Relaxed structures: I41/amd HfSiO4(110) on R-3m Sr3V2O8(01-12)

3 cells of HfSiO4(110) on 2 of Sr3V2O8(01-12), with [1-1-1] along [2-1-10]; the film is strained by +4.9% and −4.5% in the plane and +0.6% along its normal. The learned potential PET-MAD placed the film on the substrate, for up to three pairs of terminations. DFT then relaxed up to 6 Å on each side of the interface, with the rest of the substrate held and the rest of the film rigid, and the same atoms of each slab alone.

The interface (24 Hf, 176 O, 24 Si, 30 Sr and 20 V atoms), relaxed in r2SCAN+rVV10:
274
Lattice="5.5787 0 0 0 14.8892 0 0 0 56" pbc="T T F"
O 2.357 3.592 7.523
O 2.357 11.036 7.523
Sr 0.085 2.872 8.172
Sr 0.085 10.316 8.172
O 2.166 6.242 8.294
O 2.166 13.687 8.294
V 2.667 4.714 8.749
V 2.667 12.159 8.749
O 4.34 4.606 9.299
O 4.34 12.051 9.299
O 4.301 1.289 9.566
O 4.301 8.733 9.566
O 1.394 1.445 9.684
O 1.394 8.89 9.684
Sr 0.251 6.611 9.877
Sr 0.251 14.056 9.877
O 1.555 4.329 10.042
O 1.555 11.774 10.042
V 2.867 1.159 10.499
V 2.867 8.603 10.499
O 2.736 7.092 11.276
O 2.736 14.536 11.276
Sr 0.032 2.866 11.523
Sr 0.032 10.311 11.523
O 2.986 2.357 11.722
O 2.986 9.801 11.722
O 5.513 5.377 12.063
O 5.513 12.822 12.063
Sr 2.804 4.875 12.306
Sr 2.804 12.32 12.306
O 0.037 0.682 12.537
O 0.037 8.126 12.537
V 0 6.603 13.263
V 0 14.047 13.263
O 1.395 3.368 13.921
O 4.183 3.368 13.921
O 1.395 10.813 13.921
O 4.183 10.813 13.921
Sr 2.789 1.174 14.082
Sr 2.789 8.618 14.082
O 1.395 6.424 14.242
O 4.183 6.424 14.242
O 1.395 13.869 14.242
O 4.183 13.869 14.242
V 0 3.189 14.901
V 0 10.634 14.901
O 0 1.658 15.636
O 0 9.102 15.636
Sr 2.789 4.953 15.841
Sr 2.789 12.397 15.841
O 0 4.414 16.101
O 0 11.859 16.101
O 2.789 0.024 16.419
O 2.789 7.469 16.419
Sr 0 6.93 16.678
Sr 0 14.374 16.678
O 2.789 2.78 16.884
O 2.789 10.225 16.884
V 2.789 1.248 17.619
V 2.789 8.693 17.619
O 1.394 5.458 18.277
O 4.185 5.458 18.277
O 1.394 12.903 18.277
O 4.185 12.903 18.277
Sr 0 3.264 18.438
Sr 0 10.709 18.438
O 1.394 1.07 18.598
O 4.185 1.07 18.598
O 1.394 8.514 18.598
O 4.185 8.514 18.598
V 2.789 5.28 19.256
V 2.789 12.724 19.256
O 2.789 3.748 19.991
O 2.789 11.193 19.991
Sr 0 7.043 20.197
Sr 0 14.488 20.197
O 2.789 6.504 20.456
O 2.789 13.949 20.456
O 0 2.114 20.774
O 0 9.559 20.774
Sr 2.789 1.576 21.034
Sr 2.789 9.02 21.034
O 0 4.87 21.239
O 0 12.315 21.239
V 0 3.339 21.974
V 0 10.783 21.974
O 1.395 0.104 22.633
O 4.183 0.104 22.633
O 1.395 7.549 22.633
O 4.183 7.549 22.633
Sr 2.789 5.354 22.793
Sr 2.789 12.799 22.793
O 1.395 3.16 22.954
O 4.183 3.16 22.954
O 1.395 10.605 22.954
O 4.183 10.605 22.954
V 0 7.37 23.612
V 0 14.815 23.612
O 5.48 5.779 24.158
O 0.003 13.235 24.189
Sr 2.777 1.563 24.461
Sr 2.827 9.024 24.524
O 0.011 1.094 24.906
O 5.546 8.529 24.895
O 2.749 14.098 25.076
O 2.497 6.749 25.249
O 2.878 11.438 25.177
Sr 5.519 3.726 25.343
O 2.777 3.999 25.339
Sr 0.032 11.085 25.257
V 2.88 12.822 26.169
V 2.606 5.427 26.302
O 2.436 1.129 26.96
O 4.358 12.864 27.049
O 1.117 5.279 27.146
O 4.114 9.579 27.058
O 1.385 9.795 27.13
O 4.011 5.64 27.24
O 1.504 12.747 27.18
Sr 0.305 14.852 27.239
O 4.835 2.432 27.395
Sr 0.078 7.621 27.421
V 3.431 1.8 28.117
V 2.766 9.498 28.093
Sr 5.543 11.334 28.572
O 2.562 7.977 28.677
O 2.684 3.125 28.869
Sr 5.034 4.447 29.002
O 4.048 0.685 29.313
O 3.03 10.766 29.376
O 5.453 9.363 29.838
O 1.91 5.066 29.985
O 1.001 14.838 30.094
O 0.74 2.651 30.341
O 5.079 6.833 30.39
Si 2.184 3.48 30.559
O 1.014 12.11 30.569
Hf 5.053 1.235 31.038
Si 4.988 8.4 30.987
O 3.695 2.962 31.09
Si 1.129 13.62 31.131
Hf 2.804 11.187 31.286
Hf 1.147 6.108 31.453
O 3.608 9.016 31.791
O 2.592 13.26 31.913
O 1.637 4.125 32.143
O 0.661 8.132 32.118
O 5.449 14.071 32.102
O 3.5 0.804 32.649
O 4.438 11.523 32.592
O 0.735 1.628 32.749
O 5.255 5.528 32.732
O 2.705 6.6 32.654
O 1.547 10.591 32.718
Si 2.144 1.186 33.481
Hf 2.178 8.602 33.478
Si 0.16 11.079 33.501
Hf 3.98 13.651 33.497
Hf 0.349 3.623 33.608
Si 3.965 6.095 33.552
O 2.155 2.52 34.428
O 3.875 4.758 34.43
O 4.051 7.47 34.394
O 0.134 9.745 34.409
O 0.278 12.442 34.367
O 2.096 14.705 34.371
O 4.921 2.521 35.023
O 1.252 7.459 34.972
O 2.994 9.728 35.009
O 3.081 12.441 34.991
O 4.882 14.696 35.026
O 1.15 4.752 35.05
Si 4.912 1.166 35.906
Hf 3.051 3.646 35.877
Si 1.193 6.129 35.906
Hf 4.911 8.609 35.877
Si 3.052 11.092 35.906
Hf 1.192 13.572 35.877
O 0.684 0.762 36.745
O 3.561 1.568 36.748
O 2.543 5.725 36.745
O 5.421 6.531 36.748
O 4.403 10.688 36.745
O 1.702 11.494 36.748
O 1.612 3.243 37.342
O 4.491 4.05 37.339
O 3.471 8.206 37.342
O 0.772 9.014 37.339
O 5.331 13.169 37.342
O 2.632 13.977 37.339
Hf 2.122 1.167 38.211
Si 0.261 3.646 38.182
Hf 3.981 6.13 38.211
Si 2.12 8.609 38.182
Hf 0.262 11.093 38.211
Si 3.98 13.572 38.182
O 4 0.025 39.085
O 0.241 2.302 39.083
O 0.281 4.989 39.085
O 2.101 7.266 39.083
O 2.141 9.952 39.085
O 3.96 12.229 39.083
O 1.212 0.028 39.667
O 3.03 2.304 39.668
O 3.072 4.99 39.667
O 4.89 7.267 39.668
O 4.931 9.954 39.667
O 1.171 12.23 39.668
Hf 4.911 1.165 40.541
Hf 1.192 6.128 40.541
Hf 3.051 11.091 40.541
Si 3.052 3.648 40.569
Si 4.912 8.611 40.569
Si 1.193 13.574 40.569
O 4.403 3.244 41.409
O 1.702 4.049 41.411
O 0.684 8.207 41.409
O 3.561 9.012 41.411
O 2.543 13.17 41.409
O 5.421 13.975 41.411
O 3.471 0.761 42.005
O 0.772 1.569 42.002
O 5.331 5.724 42.005
O 2.632 6.532 42.002
O 1.612 10.688 42.005
O 4.491 11.495 42.002
Si 2.12 1.165 42.845
Si 3.98 6.128 42.845
Si 0.261 11.091 42.845
Hf 0.262 3.648 42.874
Hf 2.122 8.611 42.874
Hf 3.981 13.574 42.874
O 2.143 2.517 43.739
O 3.957 4.774 43.736
O 4.003 7.48 43.739
O 0.238 9.737 43.736
O 0.283 12.443 43.739
O 2.098 14.7 43.736
O 4.935 2.516 44.343
O 1.168 4.779 44.343
O 1.216 7.479 44.343
O 3.027 9.742 44.343
O 3.076 12.442 44.343
O 4.887 14.705 44.343
Si 4.913 1.166 45.228
Hf 3.052 3.645 45.222
Si 1.194 6.129 45.228
Hf 4.912 8.608 45.222
Si 3.053 11.092 45.228
Hf 1.193 13.571 45.222
O 0.713 0.778 46.05
O 2.573 5.741 46.05
O 4.433 10.704 46.05
O 3.534 1.551 46.053
O 5.393 6.514 46.053
O 1.674 11.477 46.053
O 1.639 3.38 46.72
O 4.465 3.912 46.718
O 3.499 8.343 46.72
O 0.746 8.875 46.718
O 5.359 13.306 46.72
O 2.605 13.838 46.718
Hf 2.122 1.163 47.47
Hf 3.982 6.126 47.47
Hf 0.263 11.089 47.47
Si 0.263 3.645 47.686
Si 2.122 8.608 47.686
Si 3.982 13.571 47.686
O 3.635 0.091 48.478
O 0.607 2.234 48.477
O 5.494 5.054 48.478
O 2.467 7.197 48.477
O 1.775 10.017 48.478
O 4.327 12.16 48.477

The strained slab of I41/amd HfSiO4(110) alone (24 Hf, 96 O and 24 Si atoms), relaxed in r2SCAN+rVV10:
144
Lattice="5.5787 0 0 0 14.8892 0 0 0 32" pbc="T T F"
O 1.919 5.011 6.748
O 0.953 14.8 6.938
O 0.804 2.593 7.037
O 4.523 10.071 7.037
O 4.997 7.239 7.082
O 1.485 12.026 7.102
Si 2.107 3.509 7.444
O 3.526 2.715 7.499
Hf 5.23 1.238 7.826
Si 4.813 8.674 7.843
Si 1.227 13.47 7.845
Hf 0.953 6.205 8.013
Hf 3.044 11.097 8.078
O 2.66 13.262 8.73
O 0.627 8.375 8.772
O 3.472 8.961 8.826
O 1.595 4.105 8.944
O 5.523 13.83 8.861
O 5.128 5.576 9.347
O 3.569 0.841 9.44
O 2.484 6.57 9.415
O 0.742 1.603 9.499
O 1.639 10.713 9.533
O 4.478 11.497 9.489
Si 3.831 6.109 10.235
Si 2.186 1.188 10.252
Hf 2.072 8.645 10.296
Si 0.252 11.108 10.322
Hf 4.02 13.623 10.268
Hf 0.3 3.693 10.4
O 3.877 4.744 11.129
O 3.994 7.438 11.146
O 2.103 14.72 11.142
O 2.136 2.532 11.191
O 0.209 9.736 11.186
O 0.289 12.437 11.228
O 4.92 2.539 11.796
O 1.151 4.776 11.806
O 1.202 7.47 11.766
O 3.013 9.723 11.805
O 3.087 12.456 11.775
O 4.891 14.716 11.791
Si 4.91 1.175 12.679
Hf 3.05 3.655 12.65
Si 1.191 6.138 12.679
Hf 4.91 8.619 12.65
Si 3.051 11.102 12.679
Hf 1.19 13.582 12.65
O 0.682 0.771 13.518
O 3.56 1.577 13.521
O 2.542 5.734 13.518
O 5.419 6.54 13.521
O 4.402 10.698 13.518
O 1.7 11.503 13.521
O 1.61 3.252 14.114
O 4.49 4.06 14.112
O 3.47 8.215 14.114
O 0.771 9.023 14.112
O 5.33 13.179 14.114
O 2.63 13.986 14.112
Hf 2.12 1.176 14.984
Si 0.259 3.655 14.955
Hf 3.98 6.139 14.984
Si 2.119 8.619 14.955
Hf 0.261 11.102 14.984
Si 3.979 13.582 14.955
O 3.999 0.035 15.857
O 0.24 2.312 15.855
O 0.28 4.998 15.857
O 2.099 7.275 15.855
O 2.139 9.961 15.857
O 3.959 12.238 15.855
O 1.211 0.037 16.44
O 3.029 2.313 16.441
O 3.071 5 16.44
O 4.888 7.276 16.441
O 4.93 9.963 16.44
O 1.169 12.239 16.441
Hf 4.91 1.174 17.313
Si 3.051 3.657 17.342
Hf 1.19 6.137 17.313
Si 4.91 8.62 17.342
Hf 3.05 11.1 17.313
Si 1.191 13.583 17.342
O 4.402 3.253 18.181
O 1.7 4.059 18.184
O 0.682 8.216 18.181
O 3.56 9.022 18.184
O 2.542 13.179 18.181
O 5.419 13.985 18.184
O 3.47 0.771 18.777
O 0.771 1.578 18.775
O 5.33 5.734 18.777
O 2.63 6.541 18.775
O 1.61 10.697 18.777
O 4.49 11.504 18.775
Si 2.119 1.174 19.618
Hf 0.261 3.658 19.647
Si 3.979 6.137 19.618
Hf 2.12 8.621 19.647
Si 0.259 11.1 19.618
Hf 3.98 13.584 19.647
O 2.141 2.526 20.512
O 3.956 4.783 20.509
O 4.001 7.489 20.512
O 0.237 9.746 20.509
O 0.282 12.452 20.512
O 2.096 14.709 20.509
O 4.934 2.525 21.116
O 1.166 4.789 21.116
O 1.215 7.488 21.116
O 3.026 9.752 21.116
O 3.074 12.451 21.116
O 4.885 14.715 21.116
Si 4.911 1.175 22.001
Hf 3.051 3.655 21.994
Si 1.192 6.138 22.001
Hf 4.91 8.617 21.994
Si 3.051 11.101 22.001
Hf 1.191 13.581 21.994
O 0.712 0.788 22.822
O 3.532 1.56 22.825
O 2.571 5.751 22.822
O 5.392 6.523 22.825
O 4.431 10.714 22.822
O 1.673 11.486 22.825
O 1.638 3.389 23.493
O 4.463 3.922 23.491
O 3.498 8.352 23.493
O 0.744 8.884 23.491
O 5.357 13.315 23.493
O 2.604 13.848 23.491
Hf 2.121 1.172 24.243
Hf 3.98 6.135 24.243
Hf 0.261 11.098 24.243
Si 0.261 3.655 24.458
Si 2.121 8.618 24.458
Si 3.981 13.581 24.458
O 0.606 2.244 25.25
O 2.466 7.207 25.25
O 4.325 12.17 25.25
O 3.633 0.1 25.251
O 5.493 5.063 25.251
O 1.774 10.027 25.251
